Relaxed structures from a DFT study of gaseous SnCl4(NH3); name: amminetetrachlorotin

They can include metastable forms and fragments. An ion may have rearranged or come apart. Learned potentials proposed many of the starting structures.

The neutral form of SnCl4(NH3) (4 Cl, 3 H, 1 N and 1 Sn atoms, singlet), relaxed in ωB97X-D3(BJ):
9
pbc="F F F"
Sn 0.848 -0.161 -0.52
Cl 2.8 -0.538 -1.709
Cl 0.938 2.151 -0.455
Cl 1.409 -1.323 1.403
Cl -0.639 -1.149 -1.993
N -1.12 0.213 0.684
H -1.763 0.773 0.133
H -1.563 -0.672 0.908
H -0.911 0.705 1.548

The cation of SnCl4(NH3) (4 Cl, 3 H, 1 N and 1 Sn atoms, charge +1, doublet), relaxed in ωB97X-D3(BJ):
9
pbc="F F F"
Sn 0.648 -0.354 -0.402
Cl 2.781 0.001 -1.67
Cl 1.233 1.906 -0.679
Cl 1.496 -1.487 1.35
Cl -0.53 -1.379 -2.026
N -1.177 0.26 0.716
H -1.796 0.841 0.15
H -1.706 -0.567 0.996
H -0.95 0.778 1.565

The anion of SnCl4(NH3) (4 Cl, 3 H, 1 N and 1 Sn atoms, charge -1, doublet), relaxed in ωB97X-D3(BJ):
9
pbc="F F F"
Sn -0.043 0.899 0.836
Cl 2.414 0.441 1.023
Cl -0.483 -1.002 2.402
Cl -2.477 0.93 0.248
Cl 0.415 2.376 -1.139
N 0.035 -0.745 -0.685
H 0.193 -0.309 -1.588
H 0.802 -1.359 -0.434
H -0.855 -1.231 -0.662

The neutral form of SnCl3(NH3) (3 Cl, 3 H, 1 N and 1 Sn atoms, doublet), relaxed in ωB97X-D3(BJ):
8
pbc="F F F"
Sn 0.931 0.231 0.995
Cl -0.972 1.138 2.137
Cl 1.18 -2.152 0.892
Cl 1.977 1.551 -0.711
N -0.604 -0.149 -0.642
H -1.053 0.724 -0.904
H -0.148 -0.545 -1.458
H -1.31 -0.798 -0.309

The cation of SnCl3(NH3) (3 Cl, 3 H, 1 N and 1 Sn atoms, charge +1, singlet), relaxed in ωB97X-D3(BJ):
8
pbc="F F F"
Sn 0.594 -0.123 0.89
Cl -0.678 0.951 2.397
Cl 0.646 -2.363 1.035
Cl 2.5 0.892 0.277
N -0.613 0.129 -0.921
H -1.431 0.714 -0.741
H -0.072 0.572 -1.666
H -0.945 -0.771 -1.271

The anion of SnCl3(NH3) (3 Cl, 3 H, 1 N and 1 Sn atoms, charge -1, singlet), relaxed in ωB97X-D3(BJ):
8
pbc="F F F"
Sn 1.05 1.429 -1.676
Cl -1.378 1.482 -1.318
Cl 1.241 -1.014 -1.812
Cl 1.671 1.607 0.691
N -0.778 -1.063 1.247
H -0.087 -0.412 1.612
H -0.284 -1.559 0.51
H -1.435 -0.47 0.746
